Relaxed crystal structures

GeV3O9 (P4/ncc), relaxed in r2SCAN+U:
{"group": "P4/ncc", "origin": 2, "cell": {"a": 8.891, "c": 9.2}, "sites": [["Ge", "4b", 0.75, 0.25, 0], ["V", "4c", 0.25, 0.25, 0.1382], ["V", "8f", 0.5615, 0.4385, 0.25], ["O", "4c", 0.25, 0.25, 0.9663], ["O", "16g", 0.6876, 0.3982, 0.1077], ["O", "16g", 0.3844, 0.4172, 0.1944]]}
